Relaxed structures from a DFT study of interstitial H in amorphous Ga-Zn oxide (Ga:Zn = 1:5)

They can include metastable forms and reference structures, such as a clean host or a free molecule. Learned potentials proposed many of the starting structures, and made any amorphous part.

A periodic cell (Ga12HO78Zn60, charge +1), relaxed in r2SCAN:
151
Lattice="12.3414 0 0 0 12.3414 0 0 0 12.3414" pbc="T T T"
Zn 3.472 7.576 0.014
Ga 0.227 11.662 0.245
Zn 6.301 2.597 0.294
Zn 3.153 10.248 0.311
Zn 2.8 2.989 0.412
O 0.915 3.767 0.538
Zn 6.361 10.97 0.642
O 4.832 3.791 0.707
Zn 11.874 8.306 0.803
O 4.466 11.61 0.762
O 8.052 2.209 0.885
Ga 1.518 5.485 1.022
Zn 8.634 8.234 0.972
O 9.596 12.035 1.104
Zn 9.11 3.854 1.285
O 6.843 9.121 1.343
O 0.039 0.73 1.407
O 0.147 6.598 1.416
O 0.015 10.195 1.409
Ga 6.2 7.376 1.52
O 2.827 8.729 1.471
O 7.82 6.521 1.644
Zn 12.263 2.693 1.823
Ga 8.328 0.735 2.002
O 10.214 8.654 1.952
H 3.751 1.584 2.124
O 2.909 2.076 2.127
Zn 10.448 10.6 2.102
Zn 4.517 4.935 2.246
O 6.976 11.882 2.25
O 10.814 3.807 2.382
O 2.567 5.155 2.502
Zn 1.493 9.805 2.604
Zn 11.483 5.614 2.735
Zn 1.577 0.74 2.752
O 4.965 6.894 2.782
Zn 4.308 11.678 2.767
Zn 11.12 0.645 3.187
O 8.163 3.945 3.196
Zn 3.831 8.485 3.216
Zn 6.987 10.092 3.192
O 2.338 11.474 3.284
Zn 8.197 5.889 3.408
O 5.01 10.022 3.54
O 9.199 1.235 3.585
O 4.695 0.999 3.68
O 0.238 1.817 3.662
Ga 9.984 8.197 3.785
Zn 9.729 3.113 3.949
O 4.988 4.175 3.937
O 10.067 6.329 3.913
O 10.521 11.334 3.92
O 8.306 8.876 4.047
Zn 3.831 2.627 4.099
O 2.174 8.977 4.244
Ga 2.209 5.23 4.333
O 0.43 5.811 4.427
Zn 6.763 3.657 4.49
Zn 5.17 6.15 4.712
Zn 6.097 0.577 4.826
O 11.412 8.681 4.789
Zn 0.756 7.763 4.875
O 7.03 5.852 4.987
O 2.36 3.504 5.087
O 7.05 11.274 5.125
Zn 8.946 12.159 5.104
Zn 0.419 2.817 5.245
O 3.36 6.314 5.247
Zn 2.328 10.857 5.204
O 10.845 3.351 5.493
Zn 10.996 5.397 5.52
Zn 5.147 10.318 5.508
Zn 11.288 10.481 5.489
O 6.41 2.253 5.756
Zn 7.983 9.631 5.798
O 5.215 8.494 6.092
O 0.647 11.055 6.302
O 3.81 11.433 6.325
Zn 3.383 7.936 6.407
O 9.604 10.604 6.538
Ga 7.667 6.436 6.598
O 8.76 0.97 6.738
O 1.461 7.952 6.709
O 9.326 5.698 6.765
Zn 10.265 2.182 6.972
Zn 2.733 3.188 7.041
O 0.905 2.264 7.05
O 7.96 8.209 7.118
O 11.985 5.324 7.34
Zn 0.54 0.337 7.355
Ga 7.153 1.718 7.352
Zn 1.314 6.286 7.613
Zn 0.629 9.498 7.552
O 6.277 5.978 7.763
Zn 9.616 8.959 7.814
Zn 4.29 0.128 7.894
Zn 5.829 8.103 7.887
O 11.077 0.668 8.045
O 2.556 4.844 8.121
O 6.199 0.397 8.202
Zn 0.05 3.546 8.226
Ga 10.311 5.262 8.2
Zn 9.417 11.916 8.191
O 3.623 2.009 8.297
Zn 4.325 5.656 8.319
O 3.882 7.528 8.351
O 11.402 8.668 8.428
O 10.387 3.456 8.527
O 7.579 2.943 8.669
Zn 6.843 4.619 9.076
O 1.501 9.851 9.217
O 1.183 0.433 9.277
O 9.321 10.227 9.313
Zn 2.054 2.119 9.641
O 1.185 6.856 9.603
Zn 2.62 8.313 9.555
O 6.313 8.667 9.646
Zn 9.184 2.448 9.73
O 10.445 6.239 9.742
Zn 4.754 2.567 9.81
O 4.928 4.513 9.837
Ga 11.836 7.5 9.805
O 3.95 11.645 9.809
Zn 11.677 0.893 9.891
Zn 6.885 0.257 10.04
O 8.79 0.546 9.968
O 0.744 3.614 10.042
Ga 2.112 11.343 9.996
Zn 1.95 5.13 10.133
Zn 5.059 10.036 10.297
Zn 10.966 10.024 10.279
Zn 7.922 9.582 10.388
O 7.576 5.485 10.61
Zn 6.653 7.179 10.802
O 5.837 1.553 11.093
O 10.696 2.096 11.079
O 3.581 9.053 11.106
O 6.677 10.926 11.101
O 3.191 2.066 11.177
Ga 9.213 6.085 11.175
O 11.411 11.669 11.154
O 11.571 8.509 11.289
O 8.563 7.87 11.422
Zn 11.638 3.73 11.501
Zn 4.213 0.436 11.565
Zn 4.753 5.095 11.632
Zn 9.71 0.416 11.689
O 1.894 11.502 11.841
O 2.703 5.767 11.912
O 10.061 4.818 12.179
O 5.349 6.87 12.259

A periodic cell (Ga12HO78Zn60, charge +1), relaxed in HSE06:
151
Lattice="12.3414 0 0 0 12.3414 0 0 0 12.3414" pbc="T T T"
Zn 3.478 7.58 0.021
Ga 0.226 11.655 0.246
Zn 6.298 2.59 0.296
Zn 3.151 10.246 0.293
Zn 2.808 2.979 0.419
O 0.922 3.768 0.538
Zn 6.353 10.959 0.643
O 4.829 3.794 0.705
Zn 11.868 8.299 0.796
O 4.461 11.604 0.759
O 8.047 2.216 0.899
Ga 1.52 5.481 1.022
Zn 8.624 8.221 0.984
O 9.613 12.051 1.115
Zn 9.117 3.855 1.282
O 6.837 9.114 1.346
O 0.045 0.725 1.401
O 0.154 6.594 1.415
O 0.017 10.19 1.405
Ga 6.196 7.375 1.525
O 2.83 8.739 1.47
O 7.807 6.521 1.659
Zn 12.278 2.697 1.829
O 10.212 8.651 1.948
Ga 8.333 0.738 2.001
O 2.906 2.069 2.131
Zn 10.452 10.593 2.101
H 3.749 1.586 2.162
Zn 4.508 4.933 2.248
O 6.991 11.881 2.235
O 10.82 3.808 2.373
O 2.56 5.149 2.505
Zn 1.5 9.808 2.604
Zn 1.572 0.74 2.748
Zn 11.489 5.617 2.743
O 4.957 6.896 2.776
Zn 4.3 11.676 2.765
Zn 11.111 0.641 3.16
O 8.172 3.947 3.213
Zn 3.829 8.498 3.214
Zn 6.983 10.1 3.193
O 2.331 11.476 3.286
Zn 8.206 5.884 3.417
O 5.011 10.029 3.544
O 9.2 1.233 3.582
O 4.691 1.003 3.667
O 0.229 1.811 3.657
Ga 9.99 8.2 3.781
Zn 9.742 3.106 3.938
O 4.993 4.178 3.933
O 10.072 6.338 3.915
O 10.527 11.337 3.913
O 8.319 8.886 4.037
Zn 3.84 2.636 4.103
O 2.174 8.979 4.247
Ga 2.209 5.227 4.335
O 0.436 5.809 4.43
Zn 6.766 3.674 4.505
Zn 5.169 6.151 4.697
Zn 6.093 0.587 4.817
O 11.414 8.684 4.782
Zn 0.759 7.766 4.882
O 7.029 5.856 4.993
O 2.361 3.503 5.086
O 7.048 11.279 5.123
Zn 8.943 12.157 5.105
Zn 0.419 2.812 5.24
O 3.359 6.305 5.245
Zn 2.32 10.867 5.206
O 10.848 3.352 5.491
Zn 10.992 5.393 5.525
Zn 5.146 10.322 5.512
Zn 11.287 10.483 5.476
O 6.415 2.252 5.756
Zn 7.99 9.627 5.788
O 5.212 8.507 6.104
O 0.641 11.055 6.308
O 3.812 11.449 6.315
Zn 3.388 7.918 6.412
O 9.601 10.607 6.532
Ga 7.67 6.436 6.6
O 8.758 0.976 6.736
O 1.463 7.947 6.713
O 9.318 5.687 6.773
Zn 10.257 2.189 6.974
O 0.898 2.267 7.049
Zn 2.72 3.188 7.047
O 7.971 8.203 7.106
Ga 7.153 1.719 7.35
O 11.978 5.33 7.345
Zn 0.531 0.34 7.364
Zn 1.311 6.284 7.62
Zn 0.636 9.492 7.554
O 6.282 5.974 7.758
Zn 9.616 8.977 7.812
Zn 4.295 0.133 7.893
Zn 5.83 8.086 7.888
O 11.071 0.673 8.048
O 2.556 4.843 8.123
O 6.202 0.403 8.2
Zn 0.047 3.553 8.225
Ga 10.309 5.26 8.199
Zn 9.414 11.922 8.188
O 3.619 2.01 8.3
Zn 4.327 5.652 8.327
O 3.88 7.519 8.355
O 11.402 8.675 8.435
O 10.387 3.46 8.528
O 7.58 2.946 8.659
Zn 6.842 4.62 9.079
O 1.512 9.853 9.212
O 1.179 0.427 9.28
O 9.32 10.231 9.316
Zn 2.054 2.108 9.645
O 1.176 6.855 9.606
Zn 2.616 8.309 9.554
O 6.317 8.661 9.644
Zn 9.184 2.443 9.726
O 10.441 6.243 9.732
Zn 4.744 2.569 9.818
O 4.933 4.512 9.843
Ga 11.83 7.5 9.799
O 3.944 11.638 9.807
Zn 11.671 0.881 9.891
Zn 6.886 0.262 10.042
O 8.789 0.549 9.976
O 0.747 3.61 10.037
Ga 2.111 11.342 9.993
Zn 1.939 5.132 10.133
Zn 5.061 10.029 10.295
Zn 10.968 10.018 10.277
Zn 7.916 9.583 10.381
O 7.587 5.491 10.6
Zn 6.665 7.183 10.815
O 5.833 1.552 11.096
O 10.701 2.096 11.077
O 3.584 9.043 11.103
O 6.671 10.924 11.099
O 3.189 2.06 11.18
Ga 9.217 6.088 11.166
O 11.411 11.662 11.159
O 11.568 8.499 11.283
O 8.569 7.865 11.43
Zn 11.637 3.728 11.494
Zn 4.216 0.427 11.555
Zn 4.747 5.1 11.636
Zn 9.724 0.425 11.694
O 1.882 11.491 11.832
O 2.699 5.773 11.917
O 10.061 4.824 12.169
O 5.353 6.87 12.265

A periodic cell (Ga12HO78Zn60, charge +1), relaxed in r2SCAN:
151
Lattice="12.3414 0 0 0 12.3414 0 0 0 12.3414" pbc="T T T"
Zn 3.506 7.581 0.049
Zn 6.335 2.607 0.258
Ga 0.247 11.681 0.288
Zn 3.164 10.249 0.374
Zn 2.834 2.801 0.507
O 0.896 3.774 0.499
Zn 6.433 10.871 0.56
O 4.528 11.621 0.638
O 4.843 3.741 0.713
Zn 11.907 8.304 0.833
O 8.074 2.161 0.858
Ga 1.514 5.463 0.975
Zn 8.675 8.185 1.011
O 9.47 11.923 1.077
Zn 9.204 3.742 1.304
O 0.135 6.571 1.389
O 6.87 9.115 1.382
O 0.048 10.195 1.438
O 0.022 0.691 1.499
Ga 6.227 7.362 1.526
O 2.864 8.706 1.522
O 7.836 6.496 1.668
Ga 8.275 0.687 1.994
Zn 0.244 2.701 2.035
O 10.246 8.635 1.989
Zn 10.448 10.584 2.119
Zn 4.519 4.948 2.197
O 6.82 11.903 2.184
Zn 4.658 0.14 2.303
O 2.48 2.269 2.264
O 10.909 3.702 2.434
O 2.569 5.246 2.472
Zn 1.578 9.884 2.579
Zn 11.453 5.582 2.695
O 4.984 6.833 2.731
Zn 1.629 0.629 2.833
Zn 11.099 0.629 3.199
O 8.103 3.819 3.223
Zn 6.957 10.137 3.204
O 2.694 11.482 3.201
H 4.265 10.425 3.286
Zn 8.146 5.76 3.425
Zn 3.63 8.138 3.36
O 9.15 1.19 3.561
O 4.963 1.374 3.611
O 4.919 9.778 3.614
Zn 3.608 2.762 3.78
Ga 9.937 8.164 3.812
O 0.258 1.611 3.857
O 4.972 4.189 3.913
O 10.032 6.29 3.88
O 10.484 11.312 3.925
Zn 9.729 3.069 3.961
O 8.304 8.958 4.04
Zn 6.575 3.151 4.217
Ga 2.163 5.321 4.294
O 2.065 9.071 4.263
O 0.396 5.886 4.415
Zn 5.215 6.035 4.677
Zn 0.679 7.827 4.911
O 11.29 8.648 4.931
O 7.052 6.107 4.96
O 3.376 6.548 4.973
O 2.321 3.63 5.094
Zn 2.391 10.939 5.141
O 6.945 11.258 5.091
Zn 8.837 12.18 5.088
Zn 5.554 0.492 5.216
Zn 0.429 2.842 5.266
O 10.85 3.364 5.491
Zn 10.979 5.413 5.51
Zn 11.283 10.511 5.49
Zn 5.213 10.25 5.589
Zn 7.998 9.663 5.809
O 6.265 2.187 5.859
O 4.018 11.724 6.116
O 5.175 8.522 6.236
O 0.72 11.065 6.276
Zn 3.388 7.876 6.49
Ga 7.685 6.492 6.595
O 9.598 10.649 6.558
O 8.764 0.997 6.714
O 1.475 7.928 6.717
O 9.341 5.746 6.783
Zn 10.273 2.189 6.963
Zn 2.755 3.214 7.024
O 0.951 2.271 7.068
O 7.967 8.261 7.153
Zn 0.561 0.35 7.343
O 11.986 5.308 7.337
Ga 7.165 1.708 7.365
Zn 0.646 9.494 7.54
Zn 1.286 6.277 7.646
O 6.307 5.986 7.772
Zn 9.658 8.971 7.8
Zn 4.328 0.179 7.95
O 11.101 0.678 8.034
Zn 5.862 8.071 7.963
O 2.587 4.865 8.106
O 6.25 0.327 8.19
Zn 0.038 3.53 8.227
Ga 10.321 5.275 8.212
Zn 9.44 11.921 8.187
O 3.647 2.034 8.306
Zn 4.353 5.65 8.378
O 3.887 7.508 8.421
O 11.431 8.642 8.405
O 10.372 3.462 8.519
O 7.561 2.91 8.709
Zn 6.889 4.625 9.061
O 1.536 9.842 9.197
O 1.198 0.425 9.285
O 9.359 10.213 9.331
Zn 2.066 2.124 9.64
O 1.18 6.851 9.622
Zn 2.611 8.291 9.615
Zn 9.195 2.451 9.74
O 6.333 8.602 9.718
Zn 4.79 2.604 9.805
O 10.476 6.224 9.774
Ga 11.836 7.517 9.82
O 3.949 11.609 9.758
Zn 11.684 0.894 9.89
O 4.978 4.527 9.866
Zn 6.941 0.242 10.024
O 8.838 0.533 9.954
O 0.757 3.591 10.025
Ga 2.102 11.328 10.016
Zn 1.934 5.117 10.143
Zn 5.07 9.994 10.301
Zn 10.954 10.043 10.35
Zn 7.959 9.515 10.367
O 7.644 5.428 10.618
Zn 6.699 7.098 10.844
O 6.707 10.897 11.038
O 5.88 1.552 11.052
O 10.694 2.093 11.082
O 3.582 9.074 11.147
O 3.216 2.069 11.177
Ga 9.259 6.044 11.218
O 11.434 11.692 11.192
O 11.607 8.531 11.309
Zn 4.256 0.431 11.432
O 8.597 7.831 11.458
Zn 11.677 3.675 11.585
Zn 9.721 0.422 11.714
Zn 4.696 5.074 11.662
O 2.719 5.792 11.889
O 1.91 11.493 11.864
O 10.096 4.795 12.247
O 5.368 6.847 12.267

A periodic cell (Ga12HO78Zn60, charge +1), relaxed in HSE06:
151
Lattice="12.3414 0 0 0 12.3414 0 0 0 12.3414" pbc="T T T"
Zn 3.504 7.58 0.062
Zn 6.315 2.582 0.281
Ga 0.238 11.648 0.264
Zn 3.186 10.256 0.352
Zn 2.827 2.822 0.515
O 0.913 3.716 0.536
Zn 6.374 10.907 0.626
O 4.847 3.761 0.698
O 4.499 11.66 0.694
Zn 11.91 8.292 0.829
O 8.059 2.168 0.885
Ga 1.517 5.429 0.99
Zn 8.654 8.177 1.032
O 9.599 12.008 1.131
Zn 9.129 3.796 1.271
O 0.013 0.7 1.432
O 0.154 6.55 1.391
O 6.854 9.092 1.378
O 0.062 10.191 1.438
Ga 6.218 7.353 1.531
O 2.87 8.728 1.523
O 7.822 6.478 1.678
Zn 12.291 2.686 1.876
Ga 8.308 0.693 2.011
O 10.251 8.625 1.984
Zn 10.472 10.572 2.138
O 2.918 1.913 2.166
Zn 4.532 4.931 2.203
O 6.953 11.847 2.2
Zn 4.266 0.345 2.304
O 10.787 3.773 2.405
O 2.556 5.1 2.471
Zn 1.601 9.908 2.591
Zn 11.453 5.608 2.717
O 4.953 6.827 2.712
Zn 1.53 0.699 2.767
Zn 11.072 0.645 3.197
O 8.046 3.822 3.246
Zn 7.001 10.141 3.205
H 4.394 10.457 3.23
O 2.606 11.552 3.232
Zn 3.656 8.179 3.353
Zn 8.128 5.752 3.45
O 9.153 1.2 3.599
O 5.131 1.384 3.624
O 4.961 9.779 3.618
O 0.209 1.779 3.699
Zn 3.688 2.725 3.811
Ga 9.958 8.162 3.811
O 4.982 4.2 3.922
O 10.029 6.295 3.897
O 10.534 11.328 3.932
Zn 9.673 3.094 3.97
O 8.35 8.977 4.042
Zn 6.529 3.042 4.184
Ga 2.182 5.277 4.289
O 2.096 9.08 4.269
O 0.419 5.858 4.409
Zn 5.216 6.029 4.668
Zn 0.715 7.814 4.901
O 11.328 8.643 4.902
O 7.044 6.216 4.951
O 3.364 6.516 4.975
O 2.343 3.573 5.061
Zn 2.398 10.961 5.15
O 6.967 11.239 5.142
Zn 8.835 12.178 5.119
Zn 5.614 0.469 5.227
Zn 0.411 2.85 5.238
O 10.83 3.36 5.486
Zn 10.965 5.407 5.515
Zn 11.29 10.495 5.492
Zn 5.221 10.253 5.591
Zn 8.015 9.639 5.817
O 6.256 2.186 5.914
O 4.03 11.727 6.119
O 5.16 8.538 6.256
O 0.721 11.071 6.282
Zn 3.389 7.858 6.483
Ga 7.683 6.493 6.597
O 9.612 10.646 6.56
O 8.756 0.997 6.745
O 1.473 7.921 6.716
O 9.319 5.713 6.788
Zn 10.256 2.198 6.976
O 0.924 2.27 7.033
Zn 2.748 3.183 7.009
O 7.982 8.247 7.166
O 11.975 5.317 7.331
Zn 0.546 0.348 7.357
Ga 7.162 1.712 7.403
Zn 0.665 9.492 7.54
Zn 1.288 6.27 7.64
O 6.301 5.971 7.755
Zn 9.649 8.995 7.826
Zn 4.345 0.18 7.954
O 11.091 0.68 8.041
Zn 5.853 8.049 7.968
O 2.577 4.844 8.083
O 6.258 0.332 8.23
Zn 0.05 3.542 8.213
Ga 10.316 5.267 8.206
Zn 9.428 11.928 8.199
O 3.631 2.024 8.307
Zn 4.351 5.622 8.354
O 3.88 7.475 8.415
O 10.39 3.464 8.534
O 11.435 8.697 8.45
O 7.582 2.921 8.727
Zn 6.88 4.626 9.067
O 1.577 9.847 9.177
O 1.195 0.421 9.284
O 9.333 10.226 9.346
Zn 2.062 2.113 9.648
O 1.182 6.849 9.61
Zn 2.626 8.29 9.606
O 10.47 6.246 9.743
O 6.328 8.622 9.711
Zn 9.205 2.446 9.756
Zn 4.763 2.597 9.824
Ga 11.845 7.514 9.816
O 3.948 11.614 9.769
Zn 11.677 0.87 9.891
O 4.964 4.52 9.859
O 8.835 0.538 9.991
O 0.761 3.61 10.02
Ga 2.11 11.33 10.009
Zn 6.939 0.241 10.067
Zn 1.951 5.127 10.128
Zn 5.073 10.005 10.312
Zn 10.961 10.016 10.317
Zn 7.938 9.544 10.399
O 7.639 5.468 10.595
Zn 6.699 7.134 10.857
O 5.862 1.552 11.069
O 10.721 2.085 11.088
O 3.589 9.059 11.147
O 6.684 10.902 11.094
O 3.204 2.069 11.176
Ga 9.255 6.071 11.184
O 11.434 11.662 11.173
O 11.614 8.512 11.307
Zn 4.245 0.43 11.453
Zn 11.67 3.705 11.51
O 8.603 7.844 11.469
Zn 9.747 0.421 11.726
Zn 4.709 5.084 11.653
O 1.899 11.473 11.85
O 2.702 5.781 11.905
O 10.084 4.796 12.184
O 5.364 6.848 12.267

A periodic cell (Ga12HO78Zn60, charge -1), relaxed in r2SCAN:
151
Lattice="12.3414 0 0 0 12.3414 0 0 0 12.3414" pbc="T T T"
Zn 6.303 2.566 0.328
Zn 3.137 10.232 0.29
Ga 0.261 11.649 0.284
Zn 2.817 2.781 0.538
O 0.893 3.816 0.527
Zn 6.361 10.878 0.599
O 4.831 3.742 0.718
O 4.484 11.565 0.709
Zn 11.938 8.309 0.828
O 8.066 2.172 0.872
Ga 1.542 5.484 1.027
Zn 8.662 8.198 0.975
O 9.635 12.016 1.1
Zn 9.172 3.778 1.325
O 6.867 9.062 1.323
O 0.143 6.58 1.413
O 2.838 8.719 1.412
O 0.049 0.694 1.452
Ga 6.241 7.315 1.516
O 0.083 10.172 1.46
O 7.862 6.466 1.642
Ga 8.319 0.686 1.981
O 10.233 8.626 1.953
Zn 0.256 2.741 2.061
Zn 10.478 10.56 2.108
Zn 4.498 4.915 2.23
O 6.99 11.815 2.162
O 2.409 2.314 2.292
O 10.902 3.729 2.4
O 2.585 5.268 2.53
Zn 11.487 5.571 2.729
Zn 1.549 9.749 2.732
Zn 4.371 11.738 2.706
Zn 1.583 0.659 2.831
O 5.012 6.828 2.775
Zn 11.071 0.599 3.095
Zn 3.866 8.409 3.134
O 8.176 3.865 3.219
Zn 7.001 10.096 3.185
Zn 8.182 5.808 3.425
O 5.012 9.992 3.44
O 2.391 11.416 3.383
O 4.723 1.007 3.644
O 9.164 1.216 3.558
O 0.146 1.66 3.807
Zn 3.667 2.576 3.808
Ga 9.961 8.164 3.787
O 4.994 4.066 3.873
O 10.057 6.293 3.899
O 10.458 11.301 3.908
Zn 9.793 3.06 3.952
O 8.295 8.863 4.047
O 2.221 8.626 4.133
Zn 6.71 3.351 4.352
Ga 2.193 5.205 4.36
O 0.402 5.751 4.436
Zn 5.162 5.972 4.712
O 11.37 8.658 4.809
Zn 0.696 7.716 4.86
O 7.025 5.909 4.965
O 2.338 3.478 5.08
O 7.032 11.27 5.101
Zn 8.855 12.189 5.065
Zn 5.671 0.466 5.189
Zn 0.439 2.75 5.303
O 3.402 6.143 5.369
Zn 5.131 10.203 5.389
Zn 2.374 11.68 5.354
O 10.847 3.367 5.517
Zn 10.992 5.385 5.536
Zn 11.298 10.502 5.464
O 6.353 2.192 5.83
Zn 7.977 9.67 5.794
H 1.932 0.802 5.95
O 5.167 8.463 6.081
O 4.192 11.679 6.214
Zn 3.323 7.911 6.273
O 0.632 10.978 6.32
O 9.612 10.599 6.548
Ga 7.635 6.48 6.569
O 8.808 0.991 6.731
O 1.431 7.906 6.694
O 9.287 5.729 6.766
Zn 10.337 2.186 6.993
Zn 2.723 3.194 7.024
O 7.944 8.241 7.115
O 0.843 2.459 7.186
Zn 0.653 0.427 7.259
Ga 7.211 1.715 7.372
O 11.931 5.421 7.383
Zn 0.625 9.471 7.527
Zn 1.329 6.273 7.638
O 6.264 5.983 7.752
Zn 9.628 8.972 7.797
Zn 5.774 8.101 7.874
Zn 4.377 0.204 7.97
O 11.15 0.654 8.007
O 6.292 0.377 8.242
O 2.552 4.837 8.168
Ga 10.251 5.309 8.212
Zn 9.476 11.915 8.159
O 3.651 2.05 8.324
Zn 0.004 3.688 8.34
Zn 4.31 5.66 8.288
O 3.851 7.532 8.309
O 10.344 3.499 8.538
O 11.4 8.659 8.459
O 7.577 2.935 8.712
Zn 6.838 4.624 9.049
O 1.232 0.455 9.242
O 1.5 9.852 9.208
O 9.348 10.231 9.322
Zn 2.618 8.312 9.532
Zn 2.057 2.163 9.642
O 1.186 6.857 9.633
O 6.321 8.636 9.629
Zn 9.207 2.459 9.755
Zn 4.771 2.595 9.845
O 4.937 4.535 9.842
O 10.436 6.236 9.782
Ga 11.832 7.488 9.832
O 3.961 11.639 9.78
Zn 11.724 0.885 9.855
O 8.854 0.545 9.968
Ga 2.112 11.352 9.973
Zn 6.954 0.262 10.077
O 0.76 3.63 10.107
Zn 1.966 5.136 10.176
Zn 5.081 10.031 10.272
Zn 11.014 10.025 10.261
Zn 7.947 9.539 10.358
O 7.595 5.462 10.588
Zn 6.658 7.146 10.786
O 5.851 1.54 11.099
O 10.743 2.087 11.06
O 3.608 9.05 11.067
O 6.705 10.898 11.064
O 3.195 2.062 11.203
Ga 9.211 6.048 11.211
O 11.472 11.661 11.155
O 11.584 8.513 11.313
O 8.563 7.841 11.424
Zn 4.225 0.423 11.553
Zn 11.674 3.685 11.624
Zn 9.787 0.414 11.692
Zn 4.715 5.055 11.654
O 1.91 11.508 11.822
O 2.734 5.787 11.921
O 10.046 4.781 12.217
O 5.377 6.831 12.252
Zn 3.514 7.58 12.327

A periodic cell (Ga12HO78Zn60, charge -1), relaxed in HSE06:
151
Lattice="12.3414 0 0 0 12.3414 0 0 0 12.3414" pbc="T T T"
Zn 6.295 2.56 0.331
Zn 3.142 10.231 0.272
Ga 0.26 11.639 0.281
Zn 2.813 2.797 0.536
O 0.894 3.824 0.525
Zn 6.353 10.869 0.605
O 4.828 3.749 0.714
O 4.481 11.563 0.709
Zn 11.926 8.304 0.82
O 8.056 2.181 0.893
Ga 1.54 5.488 1.029
Zn 8.651 8.184 0.989
O 9.652 12.034 1.113
Zn 9.174 3.783 1.325
O 6.859 9.053 1.327
O 0.053 0.686 1.44
O 0.148 6.58 1.415
O 2.847 8.727 1.409
Ga 6.237 7.312 1.523
O 0.082 10.167 1.453
O 7.85 6.464 1.658
Ga 8.324 0.69 1.984
O 10.23 8.625 1.95
Zn 0.259 2.737 2.051
Zn 10.483 10.556 2.11
Zn 4.489 4.914 2.232
O 7.011 11.81 2.151
O 2.411 2.305 2.285
O 10.905 3.734 2.392
O 2.576 5.258 2.53
Zn 11.492 5.575 2.736
Zn 1.558 9.753 2.726
Zn 4.361 11.737 2.708
Zn 1.569 0.66 2.825
O 5.005 6.827 2.77
Zn 11.062 0.6 3.075
Zn 3.865 8.418 3.134
O 8.183 3.868 3.236
Zn 6.996 10.102 3.189
Zn 8.189 5.806 3.44
O 5.012 9.997 3.447
O 2.386 11.422 3.377
O 4.729 1.006 3.64
O 9.161 1.216 3.56
O 0.132 1.665 3.792
Zn 3.666 2.572 3.798
Ga 9.969 8.166 3.784
Zn 9.807 3.056 3.943
O 4.996 4.064 3.868
O 10.062 6.301 3.902
O 10.464 11.307 3.903
O 8.309 8.87 4.037
O 2.216 8.622 4.124
Zn 6.707 3.35 4.353
Ga 2.194 5.202 4.36
O 0.408 5.751 4.441
Zn 5.163 5.964 4.698
O 11.374 8.662 4.802
Zn 0.701 7.719 4.865
O 7.024 5.925 4.972
O 2.339 3.48 5.078
O 7.03 11.264 5.105
Zn 8.85 12.191 5.068
Zn 5.666 0.472 5.19
Zn 0.447 2.737 5.297
O 3.404 6.137 5.362
Zn 5.134 10.214 5.394
Zn 2.371 11.689 5.352
O 10.852 3.364 5.516
Zn 10.994 5.377 5.541
Zn 11.297 10.505 5.455
O 6.362 2.189 5.833
Zn 7.989 9.66 5.785
H 1.914 0.832 5.897
O 5.159 8.486 6.101
O 4.188 11.691 6.215
Zn 3.331 7.892 6.282
O 0.629 10.984 6.326
O 9.61 10.603 6.544
Ga 7.641 6.476 6.575
O 8.805 0.996 6.733
O 1.436 7.903 6.697
O 9.286 5.721 6.776
Zn 10.331 2.192 6.997
Zn 2.713 3.186 7.025
O 7.954 8.233 7.109
O 0.837 2.449 7.186
Zn 0.64 0.421 7.271
Ga 7.212 1.718 7.376
O 11.931 5.423 7.388
Zn 0.636 9.469 7.526
Zn 1.329 6.273 7.643
O 6.269 5.977 7.749
Zn 9.629 8.989 7.797
Zn 5.775 8.081 7.878
Zn 4.383 0.207 7.974
O 11.139 0.658 8.015
O 6.296 0.384 8.245
O 2.551 4.832 8.169
Ga 10.256 5.305 8.212
Zn 9.47 11.92 8.158
O 3.648 2.049 8.329
Zn 0.009 3.689 8.335
Zn 4.312 5.65 8.295
O 3.851 7.516 8.316
O 10.35 3.503 8.542
O 11.402 8.67 8.464
O 7.583 2.94 8.704
Zn 6.838 4.624 9.055
O 1.228 0.448 9.249
O 1.519 9.855 9.198
O 9.343 10.234 9.325
Zn 2.618 8.309 9.53
Zn 2.058 2.152 9.647
O 1.178 6.858 9.634
O 6.324 8.632 9.63
Zn 9.211 2.455 9.751
O 4.94 4.532 9.849
O 10.434 6.242 9.771
Ga 11.829 7.492 9.823
O 3.958 11.633 9.78
Zn 11.719 0.874 9.858
Zn 4.757 2.595 9.857
O 8.85 0.549 9.982
Ga 2.113 11.349 9.972
Zn 6.953 0.264 10.082
O 0.763 3.627 10.103
Zn 1.953 5.14 10.176
Zn 5.083 10.026 10.27
Zn 11.009 10.02 10.261
Zn 7.939 9.542 10.355
O 7.604 5.472 10.58
Zn 6.669 7.153 10.801
O 5.846 1.539 11.105
O 10.749 2.087 11.06
O 3.613 9.041 11.062
O 6.7 10.896 11.068
O 3.192 2.053 11.209
Ga 9.215 6.053 11.2
O 11.47 11.654 11.159
O 11.582 8.506 11.305
O 8.569 7.839 11.433
Zn 4.226 0.415 11.545
Zn 11.673 3.688 11.618
Zn 9.801 0.422 11.699
Zn 4.711 5.065 11.657
O 1.901 11.494 11.814
O 2.728 5.793 11.925
O 10.042 4.789 12.208
O 5.381 6.831 12.259
Zn 3.521 7.582 12.332
